Relaxed point defects in GeKAc3Te3 (I4132)

Each is one defect in a periodic cell, named by the atoms that it adds and removes. Nearby atoms may have rearranged, and its site needn't be the most stable one. Unless it was free, the lattice is the bulk crystal's, which may come from another functional.

Ge in place of one Ac atom (Ac23Ge9K8Te24, charge +1), loosely relaxed in r2SCAN+rVV10:
64
Lattice="0 0 -13.4422 0 13.4422 0 13.4422 0 0" pbc="T T T"
Ac 5.005 1.647 -11.857
Ac 8.526 5.039 -11.856
Ac 1.681 11.674 -11.855
Te 8.412 1.705 -11.769
Te 5.043 4.95 -11.758
K 8.406 11.732 -11.793
Te 11.819 11.745 -11.754
Te 4.991 11.776 -11.782
Ge 1.706 1.536 -11.7
Ac 11.832 1.79 -11.677
Ge 11.777 5.015 -11.713
Te 1.631 8.35 -11.733
Te 8.444 8.34 -11.747
K 5.05 8.361 -11.747
Ac 1.56 4.927 -11.623
Ac 11.738 8.266 -11.622
Ge 1.792 0.688 -9.392
Ge 1.681 11.823 -8.555
Ac 11.824 5.141 -8.462
Te 4.449 1.647 -8.423
K 8.427 1.721 -8.366
Te 12.189 1.676 -8.439
K 5.012 5.059 -8.356
Te 8.472 5.108 -8.373
Te 1.644 5.292 -8.405
Te 5.026 8.524 -8.351
Ge 11.747 8.483 -8.402
Ac 1.527 8.565 -8.405
Ac 11.814 11.708 -8.438
Te 8.387 11.764 -8.379
Ac 8.515 8.416 -8.265
Ac 4.989 11.829 -8.289
Ac 11.639 8.457 -5.156
Ac 1.81 11.898 -5.162
Te 1.674 8.574 -5.109
Ge 5.028 11.82 -5.072
Te 11.77 11.771 -5.133
Te 8.323 1.711 -4.982
K 11.789 1.733 -5.033
K 1.678 5.071 -5.011
Te 11.713 5.143 -4.997
Ge 8.395 8.439 -5.033
Ac 5.152 8.564 -5.043
Ac 8.286 11.67 -5.044
Ac 4.982 1.622 -4.915
Te 5.088 5.081 -4.948
Ac 8.4 5.195 -4.887
Te 1.718 1.678 -4.799
Ac 8.405 8.292 -1.79
Ac 5.065 11.901 -1.816
Ac 8.304 1.824 -1.673
K 1.68 8.361 -1.723
Te 5.088 8.422 -1.721
Te 11.716 8.365 -1.662
Te 1.732 11.794 -1.738
Te 8.36 11.782 -1.745
K 11.756 11.78 -1.724
Ge 5.052 1.684 -1.614
Te 11.773 1.733 -1.56
Ac 5.171 4.938 -1.633
Ge 8.407 5.048 -1.643
Ac 1.821 1.678 -1.522
Te 1.69 4.975 -1.51
Ac 11.655 5.042 -1.518

Ge in place of one Ac atom (Ac23Ge9K8Te24, charge -1), relaxed in r2SCAN+rVV10:
64
Lattice="0 0 -13.4422 0 13.4422 0 13.4422 0 0" pbc="T T T"
Ac 8.538 5.034 -11.866
Ac 4.935 1.651 -11.81
Te 8.412 1.723 -11.802
Te 5.049 4.971 -11.781
Te 8.445 8.346 -11.768
Te 1.624 8.376 -11.768
K 5.032 8.381 -11.761
Te 5.011 11.781 -11.783
K 8.407 11.758 -11.771
Ge 1.694 1.553 -11.696
Ac 11.887 1.79 -11.69
Ac 1.564 4.922 -11.652
Ge 11.768 5.039 -11.746
Ac 1.689 11.846 -11.679
Te 11.805 11.756 -11.737
Ac 11.762 8.285 -11.627
Ge 1.702 1.054 -9.028
Te 11.956 1.686 -8.455
Ac 11.817 5.156 -8.493
Ge 1.687 11.829 -8.529
Te 4.832 1.612 -8.426
K 8.399 1.691 -8.397
K 5.004 5.02 -8.37
Te 8.464 5.103 -8.386
Te 1.633 5.277 -8.439
Te 5.054 8.48 -8.355
Ge 11.744 8.458 -8.407
Ac 1.553 8.62 -8.442
Te 8.398 11.727 -8.362
Ac 11.877 11.735 -8.425
Ac 8.532 8.415 -8.279
Ac 4.923 11.823 -8.306
Ac 11.643 8.441 -5.18
Ac 1.798 11.873 -5.165
K 1.677 5.02 -5.062
Te 1.676 8.523 -5.121
Ac 5.15 8.554 -5.053
Ac 8.266 11.661 -5.05
Te 11.755 11.75 -5.107
Ge 5.032 11.783 -5.054
Te 8.336 1.699 -4.985
K 11.797 1.719 -5.05
Te 5.089 5.068 -4.964
Te 11.71 5.126 -5.012
Ge 8.399 8.418 -5.039
Ac 4.98 1.592 -4.937
Ac 8.4 5.179 -4.906
Te 1.725 1.643 -4.804
Ac 8.404 8.277 -1.807
Ac 5.043 11.902 -1.805
Ac 8.274 1.805 -1.67
Ac 5.159 4.904 -1.651
Ge 8.404 5.045 -1.667
K 1.683 8.366 -1.717
Te 5.095 8.401 -1.735
Te 11.712 8.357 -1.683
Te 1.737 11.759 -1.709
Te 8.362 11.761 -1.741
K 11.773 11.773 -1.698
Ge 5.065 1.679 -1.646
Te 11.752 1.733 -1.591
Te 1.685 4.964 -1.562
Ac 1.808 1.643 -1.465
Ac 11.654 5.037 -1.527

K in place of one Te atom (Ac24Ge8K9Te23, charge +1), relaxed in r2SCAN+rVV10:
64
Lattice="0 0 -13.4422 0 13.4422 0 13.4422 0 0" pbc="T T T"
Ac 4.904 1.67 -11.866
Ac 1.53 4.905 -11.936
Ge 1.667 1.68 -11.775
Te 8.382 1.707 -11.786
Te 5.022 4.988 -11.78
Ac 8.483 5.014 -11.792
Te 8.453 8.329 -11.751
Te 4.98 11.8 -11.753
Ac 11.866 1.762 -11.744
Ge 11.71 5.011 -11.742
Te 1.633 8.388 -11.721
K 5.05 8.398 -11.727
K 8.387 11.737 -11.728
Te 11.804 11.72 -11.701
Ac 11.756 8.245 -11.625
Ac 1.672 11.902 -11.636
Te 1.629 5.023 -8.714
Ac 1.673 1.541 -8.559
Ac 11.777 5.138 -8.515
Te 4.981 1.618 -8.38
K 8.393 1.645 -8.374
Te 11.806 1.659 -8.431
K 5.046 5.022 -8.376
Ge 11.773 8.371 -8.39
Ac 1.563 8.516 -8.424
Ac 11.881 11.623 -8.387
Ge 1.68 11.743 -8.392
Te 8.455 5.059 -8.35
Te 5.04 8.427 -8.323
Ac 8.526 8.381 -8.265
Ac 4.925 11.746 -8.274
Te 8.403 11.686 -8.328
K 1.806 4.903 -5.567
Ac 11.635 8.38 -5.169
Ac 1.809 11.77 -5.165
Te 1.703 8.416 -5.076
Te 11.778 11.677 -5.067
Te 1.727 1.632 -5.036
K 11.759 1.639 -5.025
Te 8.358 1.664 -4.966
Te 11.823 5.058 -4.954
Ge 8.416 8.372 -5.015
Ac 5.189 8.517 -5.022
Ac 8.289 11.625 -5.023
Ge 5.04 11.748 -5.023
Ac 5.049 1.54 -4.906
Te 5.086 5.037 -4.927
Ac 8.432 5.138 -4.895
K 1.309 5.985 -2.744
Ac 8.412 8.261 -1.783
Ac 5.034 11.882 -1.788
Ge 5.052 1.672 -1.67
Ac 8.259 1.719 -1.652
Ge 8.352 5.022 -1.661
Te 11.804 8.224 -1.686
Te 5.073 8.352 -1.703
Te 8.36 11.717 -1.702
K 11.769 11.701 -1.661
Te 1.732 12.014 -1.675
Te 11.743 1.666 -1.619
Ac 1.796 1.805 -1.559
Ac 5.227 4.87 -1.615
K 1.726 8.838 -1.554
Ac 11.414 4.92 -1.459

K in place of one Te atom (Ac24Ge8K9Te23, charge +3), relaxed in r2SCAN+rVV10:
64
Lattice="0 0 -13.4422 0 13.4422 0 13.4422 0 0" pbc="T T T"
Ac 4.912 1.681 -11.86
Ge 1.666 1.711 -11.81
Te 8.385 1.722 -11.798
Ac 11.855 1.75 -11.752
Te 4.96 5.011 -11.838
Ac 8.448 5.026 -11.768
Ge 11.751 5.018 -11.774
Te 8.468 8.328 -11.77
Te 4.977 11.814 -11.775
Ac 1.51 4.887 -11.742
Te 1.65 8.338 -11.729
K 5.066 8.414 -11.728
K 8.391 11.743 -11.728
Te 11.817 11.725 -11.716
Ac 11.768 8.267 -11.622
Ac 1.678 11.864 -11.606
Te 1.641 5.033 -8.635
Ac 1.667 1.512 -8.523
Ac 11.764 5.149 -8.501
Te 4.969 1.633 -8.389
K 8.392 1.647 -8.377
Te 11.809 1.678 -8.444
K 5.065 5.035 -8.407
Te 8.464 5.064 -8.358
Ge 11.781 8.368 -8.394
Ac 1.569 8.523 -8.411
Ac 11.87 11.637 -8.393
Ge 1.683 11.75 -8.399
Te 5.04 8.434 -8.325
Ac 8.524 8.398 -8.285
Te 8.407 11.694 -8.335
Ac 4.944 11.752 -8.287
K 1.854 4.894 -5.53
Ac 11.631 8.395 -5.184
Ac 1.813 11.758 -5.173
Te 11.791 11.681 -5.073
Te 1.719 1.644 -4.99
K 11.757 1.64 -5.041
Te 8.361 1.683 -4.961
Te 1.709 8.375 -5.03
Ge 8.429 8.37 -5.014
Ac 5.204 8.522 -5.032
Ac 8.3 11.645 -5.038
Ge 5.043 11.749 -5.023
Ac 5.05 1.534 -4.929
Te 5.104 5.038 -4.931
Te 11.852 5.059 -4.913
Ac 8.438 5.154 -4.947
K 1.076 5.983 -2.735
Ac 8.422 8.321 -1.801
Ac 5.055 11.867 -1.804
Ge 5.009 1.702 -1.677
Ac 8.259 1.699 -1.66
Ac 5.307 4.886 -1.655
Te 11.828 8.201 -1.688
Te 5.079 8.324 -1.707
Te 8.361 11.729 -1.704
K 11.762 11.712 -1.674
Te 1.72 11.94 -1.686
Te 11.798 1.723 -1.64
Ge 8.32 5.012 -1.642
Ac 1.809 1.616 -1.549
Ac 11.291 4.945 -1.461
K 1.768 8.81 -1.541

K in place of one Te atom (Ac24Ge8K9Te23, charge +2, atomic moments summing to 0.3 μB), loosely relaxed in r2SCAN+rVV10:
64
Lattice="0 0 -13.4422 0 13.4422 0 13.4422 0 0" pbc="T T T"
Ac 4.913 1.668 -11.86
Ac 1.515 4.878 -11.886
Ge 1.668 1.687 -11.782
Te 8.386 1.71 -11.792
Te 4.992 4.989 -11.807
Ac 8.469 5.015 -11.781
Ge 11.733 5.012 -11.757
Te 8.457 8.324 -11.759
Te 4.977 11.798 -11.763
Ac 11.859 1.755 -11.746
Te 1.636 8.353 -11.728
K 5.052 8.392 -11.728
K 8.389 11.734 -11.729
Te 11.81 11.722 -11.708
Ac 11.76 8.255 -11.621
Ac 1.674 11.881 -11.62
Te 1.639 5.036 -8.699
Ac 1.676 1.527 -8.539
Ac 11.769 5.143 -8.514
Te 4.98 1.622 -8.383
K 8.399 1.645 -8.375
Te 11.815 1.669 -8.433
K 5.055 5.026 -8.391
Te 8.462 5.061 -8.351
Ge 11.776 8.367 -8.391
Ac 1.564 8.524 -8.42
Ac 11.874 11.627 -8.389
Ge 1.681 11.75 -8.398
Te 5.038 8.428 -8.324
Ac 8.524 8.389 -8.272
Ac 4.932 11.746 -8.279
Te 8.403 11.689 -8.331
K 1.81 4.897 -5.564
Ac 11.632 8.39 -5.178
Ac 1.808 11.768 -5.172
Te 1.705 8.396 -5.053
Te 11.78 11.681 -5.07
Te 1.726 1.642 -5.005
K 11.759 1.642 -5.027
Te 8.357 1.673 -4.963
Ge 8.419 8.368 -5.012
Ac 5.193 8.524 -5.027
Ac 8.291 11.632 -5.031
Ge 5.038 11.749 -5.021
Ac 5.05 1.536 -4.917
Te 5.079 5.04 -4.921
Ac 8.429 5.145 -4.92
Te 11.833 5.064 -4.93
K 1.22 5.991 -2.733
Ac 8.413 8.289 -1.789
Ac 5.045 11.877 -1.796
Ge 5.036 1.681 -1.673
Ac 8.266 1.71 -1.655
Te 11.82 8.212 -1.688
Te 5.068 8.331 -1.707
Te 8.357 11.72 -1.704
K 11.762 11.71 -1.668
Te 1.724 12.007 -1.685
Te 11.777 1.698 -1.624
Ac 5.269 4.869 -1.632
Ge 8.344 5.014 -1.648
Ac 1.815 1.761 -1.534
Ac 11.367 4.937 -1.463
K 1.738 8.847 -1.545

K in place of one Ge atom (Ac24Ge7K9Te24, charge +3), loosely relaxed in r2SCAN+rVV10:
64
Lattice="0 0 -13.4422 0 13.4422 0 13.4422 0 0" pbc="T T T"
K 0.827 0.843 -12.592
Ac 4.871 1.707 -11.978
Ac 8.365 5.169 -11.875
Te 8.127 1.789 -11.781
Te 4.94 4.989 -11.825
K 8.454 11.803 -11.761
Te 4.997 11.851 -11.782
Ac 1.468 4.876 -11.737
Ge 11.71 5.021 -11.716
Te 1.657 8.136 -11.655
K 5.091 8.387 -11.748
Te 8.459 8.432 -11.738
Te 11.977 11.864 -11.69
Ac 11.27 1.961 -11.631
Ac 11.72 8.288 -11.592
Ac 1.816 11.283 -11.483
Ac 1.711 1.468 -8.56
Te 4.99 1.617 -8.501
Te 11.853 1.66 -8.454
Te 1.621 4.942 -8.458
K 5.028 5.025 -8.417
Te 8.439 5.098 -8.402
Ac 11.739 5.164 -8.446
Ge 11.793 8.391 -8.381
Ac 11.912 11.609 -8.367
Ge 1.728 11.712 -8.42
Te 8.456 11.732 -8.355
K 8.388 1.696 -8.35
Ac 1.568 8.366 -8.275
Te 5.04 8.436 -8.345
Ac 4.998 11.738 -8.281
Ac 8.524 8.409 -8.247
Te 1.788 1.657 -5.303
Ac 1.851 11.721 -5.151
Ac 5.169 1.568 -5.074
K 1.696 5.089 -5.056
Ac 11.653 8.415 -5.103
Te 11.83 11.727 -5.065
Te 8.432 1.706 -4.981
K 11.803 1.683 -4.991
Te 5.099 5.04 -5.006
Te 11.731 5.088 -4.988
Ge 8.425 8.424 -5.018
Te 1.706 8.458 -5.012
Ac 5.199 8.523 -5.034
Ac 8.341 11.654 -5.028
Ge 5.062 11.792 -5.049
Ac 8.408 5.198 -4.918
Ac 1.96 1.815 -2.154
Ac 8.415 8.339 -1.791
Ac 5.077 11.91 -1.835
Ge 5.022 1.728 -1.737
Ac 8.287 1.85 -1.718
Ac 5.163 4.998 -1.707
Te 5.088 8.455 -1.712
Te 8.377 11.829 -1.715
K 11.783 11.782 -1.66
Te 1.661 4.998 -1.592
Ge 8.393 5.062 -1.649
Te 11.728 8.377 -1.613
K 1.682 8.455 -1.64
Te 1.753 11.98 -1.569
Te 11.863 1.752 -1.469
Ac 11.609 5.075 -1.533

K in place of one Ge atom (Ac24Ge7K9Te24, charge +5), relaxed in r2SCAN+rVV10:
64
Lattice="0 0 -13.4422 0 13.4422 0 13.4422 0 0" pbc="T T T"
K 0.956 0.958 -12.474
Ac 5.062 1.692 -11.995
Ac 8.363 5.174 -11.884
Te 8.168 1.774 -11.809
Te 4.886 4.939 -11.799
Ac 1.446 5.056 -11.754
K 8.447 11.785 -11.771
Te 4.949 11.887 -11.773
Ac 11.255 1.948 -11.652
Ge 11.743 5.013 -11.729
Te 1.633 8.169 -11.669
K 5.083 8.387 -11.744
Te 8.439 8.424 -11.747
Te 12.012 11.95 -11.709
Ac 11.686 8.322 -11.604
Ac 1.792 11.257 -11.496
Te 4.937 1.643 -8.557
Te 11.887 1.669 -8.496
Te 1.643 4.883 -8.509
Ac 1.693 1.449 -8.375
K 8.387 1.7 -8.359
K 5.049 5.048 -8.395
Te 8.451 5.096 -8.427
Ac 11.738 5.167 -8.439
Ge 11.802 8.395 -8.407
Ac 11.876 11.612 -8.373
Ge 1.715 11.744 -8.431
Te 8.439 11.74 -8.366
Ac 1.559 8.364 -8.268
Te 5.016 8.45 -8.346
Ac 5.003 11.739 -8.278
Ac 8.506 8.411 -8.25
Te 1.772 1.63 -5.267
Ac 5.174 1.559 -5.076
K 1.699 5.081 -5.059
Ac 11.639 8.41 -5.103
Ac 1.839 11.687 -5.118
Te 11.83 11.724 -5.077
Te 8.423 1.695 -5.002
K 11.783 1.672 -4.996
Te 5.095 5.015 -4.993
Te 11.739 5.076 -5.004
Te 1.696 8.438 -5.019
Ge 8.415 8.414 -5.028
Ac 5.195 8.504 -5.032
Ac 8.34 11.639 -5.033
Ge 5.035 11.8 -5.045
Ac 8.41 5.195 -4.938
Ac 1.945 1.793 -2.179
Ac 8.323 1.839 -1.753
Ac 8.409 8.34 -1.805
Ac 5.07 11.874 -1.832
Ge 5.011 1.716 -1.702
Ac 5.165 5.004 -1.705
K 1.672 8.448 -1.658
Te 5.076 8.439 -1.703
Te 8.365 11.83 -1.718
K 11.767 11.768 -1.675
Te 1.67 4.953 -1.561
Ge 8.397 5.036 -1.642
Ac 11.612 5.069 -1.568
Te 11.724 8.366 -1.612
Te 1.735 12.014 -1.489
Te 11.948 1.734 -1.432

K in place of one Ge atom (Ac24Ge7K9Te24, charge +4, atomic moments summing to 0.3 μB), loosely relaxed in r2SCAN+rVV10:
64
Lattice="0 0 -13.4422 0 13.4422 0 13.4422 0 0" pbc="T T T"
K 0.854 0.867 -12.566
Ac 4.93 1.715 -11.988
Ac 8.361 5.175 -11.878
Te 8.12 1.786 -11.788
Te 4.918 4.979 -11.812
K 8.448 11.797 -11.764
Te 4.964 11.878 -11.783
Ac 1.457 4.936 -11.729
Ge 11.725 5.003 -11.712
Te 1.65 8.128 -11.658
K 5.09 8.393 -11.745
Te 8.452 8.43 -11.738
Te 11.995 11.905 -11.701
Ac 11.233 1.949 -11.642
Ac 11.707 8.288 -11.586
Ac 1.803 11.242 -11.495
Ac 1.719 1.457 -8.502
Te 4.979 1.631 -8.525
Te 11.88 1.66 -8.484
Te 1.633 4.915 -8.469
K 8.394 1.7 -8.351
K 5.041 5.039 -8.404
Te 8.447 5.1 -8.411
Ac 11.742 5.164 -8.435
Ge 11.802 8.388 -8.386
Ac 11.907 11.602 -8.373
Ge 1.732 11.726 -8.439
Te 8.458 11.738 -8.36
Ac 1.566 8.361 -8.269
Te 5.032 8.444 -8.343
Ac 5.008 11.741 -8.281
Ac 8.523 8.414 -8.243
Te 1.785 1.648 -5.309
Ac 1.857 11.707 -5.152
Ac 5.175 1.565 -5.079
K 1.699 5.089 -5.051
Ac 11.651 8.412 -5.098
Te 11.839 11.726 -5.073
Ge 5.056 11.8 -5.053
Te 8.429 1.706 -4.988
K 11.796 1.679 -4.996
Te 5.1 5.031 -4.998
Te 11.736 5.083 -4.987
Ge 8.424 8.423 -5.019
Te 1.706 8.451 -5.013
Ac 5.202 8.521 -5.03
Ac 8.346 11.651 -5.031
Ac 8.412 5.201 -4.921
Ac 1.947 1.803 -2.193
Ac 8.412 8.345 -1.794
Ac 5.07 11.904 -1.842
Ge 5.004 1.731 -1.722
Ac 8.288 1.856 -1.732
Ac 5.163 5.008 -1.703
Te 5.083 8.457 -1.707
Te 8.37 11.838 -1.715
K 11.77 11.77 -1.673
Te 1.661 4.967 -1.567
Ge 8.389 5.057 -1.642
K 1.679 8.449 -1.646
Te 11.727 8.369 -1.604
Ac 11.602 5.069 -1.537
Te 1.741 11.998 -1.528
Te 11.905 1.741 -1.449

K in place of one Ac atom (Ac23Ge8K9Te24, charge -2), relaxed in r2SCAN+rVV10:
64
Lattice="0 0 -13.4422 0 13.4422 0 13.4422 0 0" pbc="T T T"
Ge 1.685 1.697 -11.903
Ac 8.536 5.036 -11.878
Ac 4.871 1.689 -11.835
Te 8.401 1.742 -11.826
Ac 1.566 4.885 -11.751
Te 5.052 5.009 -11.814
Ge 11.754 5.05 -11.772
K 5.032 8.412 -11.759
Te 8.452 8.36 -11.776
Te 4.996 11.814 -11.77
Ac 11.939 1.802 -11.737
Te 1.628 8.411 -11.746
K 8.403 11.783 -11.745
Te 11.81 11.761 -11.715
Ac 11.777 8.278 -11.623
Ac 1.683 11.95 -11.576
Te 11.729 1.69 -8.476
Ac 11.78 5.13 -8.523
Te 1.615 5.167 -8.479
Te 5.07 1.611 -8.395
K 1.68 1.658 -8.426
K 8.401 1.673 -8.412
K 5.008 5.006 -8.401
Te 8.437 5.099 -8.401
Te 5.082 8.443 -8.35
Ge 11.742 8.4 -8.402
Ac 1.581 8.52 -8.415
Ge 1.679 11.623 -8.385
Ac 11.94 11.694 -8.395
Ac 8.548 8.409 -8.287
Te 8.401 11.701 -8.343
Ac 4.867 11.791 -8.287
Ac 11.651 8.406 -5.188
Ac 1.795 11.778 -5.2
K 11.795 1.687 -5.078
K 1.678 5.003 -5.08
Te 1.682 8.437 -5.074
Ac 5.156 8.538 -5.05
Te 11.752 11.714 -5.077
Ac 5.02 1.563 -4.957
Te 8.364 1.684 -4.988
Te 5.091 5.052 -4.993
Te 11.708 5.095 -5.034
Ge 8.403 8.401 -5.036
Ac 8.269 11.647 -5.048
Ge 5.047 11.757 -5.036
Te 1.741 1.607 -4.917
Ac 8.399 5.163 -4.921
Ac 8.404 8.271 -1.812
Ac 5.031 11.905 -1.808
Ge 5.073 1.683 -1.686
Ac 8.265 1.796 -1.675
Ac 5.154 4.898 -1.681
Ge 8.4 5.046 -1.683
K 1.683 8.402 -1.682
Te 5.097 8.401 -1.732
Te 11.711 8.357 -1.686
Te 1.737 11.781 -1.673
Te 8.357 11.752 -1.725
K 11.777 11.773 -1.675
Ac 1.792 1.671 -1.566
Te 11.73 1.737 -1.641
Te 1.681 5.013 -1.65
Ac 11.65 5.038 -1.546

K in place of one Ac atom (Ac23Ge8K9Te24, charge -1, atomic moments summing to 0.5 μB), relaxed in r2SCAN+rVV10:
64
Lattice="0 0 -13.4422 0 13.4422 0 13.4422 0 0" pbc="T T T"
Ge 1.686 1.647 -11.872
Ac 8.529 5.044 -11.878
Ac 4.925 1.676 -11.837
Te 8.403 1.737 -11.821
Ac 1.558 4.928 -11.751
Te 5.042 4.993 -11.807
Ge 11.762 5.044 -11.768
K 5.037 8.399 -11.76
Te 8.448 8.356 -11.773
Te 4.995 11.804 -11.769
K 8.403 11.771 -11.756
Ac 11.886 1.797 -11.735
Te 1.625 8.4 -11.75
Te 11.812 11.761 -11.725
Ac 1.682 11.875 -11.651
Ac 11.759 8.28 -11.634
Te 11.746 1.698 -8.475
Ac 11.773 5.135 -8.519
Te 1.622 5.2 -8.48
Te 5.058 1.612 -8.39
K 1.682 1.701 -8.384
K 8.403 1.683 -8.401
K 5.015 5.012 -8.396
Te 8.442 5.102 -8.403
Ge 11.745 8.421 -8.411
Ac 1.562 8.538 -8.42
Te 5.062 8.455 -8.352
Ge 1.676 11.653 -8.435
Ac 11.886 11.692 -8.41
Ac 8.538 8.402 -8.287
Te 8.399 11.706 -8.348
Ac 4.919 11.794 -8.29
Ac 11.645 8.41 -5.183
Ac 1.803 11.778 -5.158
K 11.791 1.692 -5.073
K 1.679 5.01 -5.074
Te 1.683 8.453 -5.098
Ac 5.16 8.533 -5.051
Te 11.763 11.72 -5.091
Ac 5.033 1.566 -4.952
Te 8.365 1.682 -4.983
Te 5.09 5.048 -4.989
Te 11.71 5.1 -5.037
Ge 8.404 8.403 -5.039
Ac 8.274 11.648 -5.04
Ge 5.039 11.761 -5.042
Te 1.743 1.607 -4.883
Ac 8.401 5.161 -4.923
Ac 8.404 8.274 -1.809
Ac 5.047 11.895 -1.807
Ge 5.064 1.678 -1.665
Ac 8.272 1.797 -1.682
Ac 5.16 4.903 -1.676
Ge 8.401 5.043 -1.68
K 1.683 8.387 -1.699
Te 5.095 8.4 -1.733
Te 11.713 8.356 -1.687
Te 1.737 11.778 -1.684
Te 8.358 11.754 -1.727
K 11.768 11.769 -1.685
Te 11.744 1.733 -1.63
Te 1.681 4.99 -1.633
Ac 11.646 5.037 -1.552
Ac 1.803 1.666 -1.548

Ac in place of one Te atom (Ac25Ge8K8Te23, charge +1, atomic moments summing to 0.7 μB), loosely relaxed in r2SCAN+rVV10:
64
Lattice="0 0 -13.4422 0 13.4422 0 13.4422 0 0" pbc="T T T"
Ac 1.481 4.912 -11.959
Ac 4.872 1.696 -11.899
Ge 1.627 1.697 -11.803
Te 8.346 1.704 -11.779
Te 4.98 5.006 -11.828
Ac 8.45 5.009 -11.793
Te 8.472 8.327 -11.752
Te 4.964 11.814 -11.762
Ac 11.829 1.729 -11.72
Ge 11.671 4.981 -11.684
Te 1.643 8.41 -11.688
K 5.067 8.404 -11.72
K 8.377 11.733 -11.733
Te 11.794 11.691 -11.698
Ac 11.771 8.203 -11.636
Ac 1.66 11.915 -11.646
Te 1.643 5.051 -8.752
Ac 1.679 1.546 -8.582
Ac 11.789 5.125 -8.528
Te 4.982 1.619 -8.399
K 8.399 1.647 -8.368
Te 11.818 1.653 -8.402
K 5.073 5.022 -8.438
Ge 11.784 8.37 -8.396
Ac 1.569 8.507 -8.402
Ac 11.887 11.63 -8.395
Ge 1.685 11.741 -8.395
Te 8.473 5.062 -8.329
Te 5.047 8.427 -8.31
Ac 8.522 8.373 -8.28
Ac 4.931 11.746 -8.277
Te 8.409 11.682 -8.326
K 1.956 4.865 -5.641
Ac 11.614 8.411 -5.224
Ac 1.826 11.756 -5.155
Te 1.744 1.626 -5.073
Te 11.793 11.686 -5.067
K 11.784 1.646 -4.989
Te 8.382 1.668 -4.961
Te 5.175 5.025 -4.994
Te 1.698 8.352 -4.995
Ge 8.44 8.372 -5.016
Ac 5.209 8.506 -5.004
Ac 8.296 11.638 -5.014
Ge 5.05 11.742 -5.028
Ac 5.07 1.54 -4.919
Ac 8.482 5.136 -4.874
Te 11.918 5.071 -4.92
Ac 0.868 5.981 -2.666
Ac 8.474 8.246 -1.78
Ac 5.044 11.925 -1.791
Ge 5.018 1.699 -1.691
Ac 5.164 4.931 -1.68
Ge 8.285 5.025 -1.654
Te 11.91 8.171 -1.71
Te 5.17 8.417 -1.694
K 11.777 11.641 -1.655
Te 8.366 11.71 -1.704
Te 1.716 12.053 -1.709
Te 11.694 1.573 -1.582
Ac 8.229 1.728 -1.646
Ac 1.745 1.826 -1.593
K 1.912 8.922 -1.47
Ac 11.329 4.825 -1.389

Ac in place of one Te atom (Ac25Ge8K8Te23, charge +3), loosely relaxed in r2SCAN+rVV10:
64
Lattice="0 0 -13.4422 0 13.4422 0 13.4422 0 0" pbc="T T T"
Ac 1.479 4.879 -12.014
Ac 4.886 1.68 -11.861
Ge 1.641 1.686 -11.798
Te 8.362 1.71 -11.778
Te 4.966 5 -11.82
Te 8.48 8.327 -11.761
Te 4.968 11.806 -11.763
Ac 11.832 1.712 -11.725
Ac 8.4 5.011 -11.732
Ge 11.673 4.998 -11.715
Te 1.635 8.368 -11.694
K 5.067 8.402 -11.714
K 8.376 11.736 -11.722
Te 11.796 11.69 -11.705
Ac 11.769 8.235 -11.58
Ac 1.668 11.897 -11.625
Te 1.633 5.055 -8.812
Ac 1.67 1.533 -8.576
Ac 11.792 5.125 -8.545
Te 4.969 1.637 -8.374
K 8.389 1.645 -8.364
Te 11.809 1.668 -8.411
K 5.077 5.036 -8.432
Ge 11.791 8.359 -8.386
Ac 1.581 8.522 -8.443
Ac 11.887 11.642 -8.388
Ge 1.683 11.738 -8.382
Te 8.484 5.061 -8.314
Te 5.044 8.432 -8.301
Ac 8.518 8.385 -8.281
Te 8.412 11.684 -8.32
Ac 4.938 11.756 -8.282
K 2.04 4.801 -5.756
Ac 11.581 8.44 -5.257
Ac 1.829 11.801 -5.161
Te 11.807 11.677 -5.055
Te 1.721 1.641 -5.023
K 11.767 1.616 -5.007
Te 1.755 8.352 -5.006
Ge 8.461 8.357 -4.996
Ac 5.262 8.537 -5.013
Ge 5.049 11.743 -5.018
Ac 8.303 11.657 -5.02
Ac 5.061 1.537 -4.916
Te 8.375 1.684 -4.948
Te 11.937 5.039 -4.917
Te 5.163 5.056 -4.949
Ac 8.441 5.134 -4.886
Ac 0.788 6.083 -2.9
Ac 8.432 8.28 -1.776
Ac 5.051 11.905 -1.785
Ge 5.024 1.69 -1.673
Te 11.965 8.113 -1.709
Te 5.166 8.358 -1.702
Te 8.38 11.706 -1.699
K 11.789 11.669 -1.658
Te 1.725 12.045 -1.703
Te 11.73 1.64 -1.61
Ac 8.209 1.692 -1.636
Ac 1.78 1.824 -1.557
Ac 5.126 4.88 -1.645
Ge 8.268 5.025 -1.633
K 1.958 8.931 -1.417
Ac 11.211 4.816 -1.319
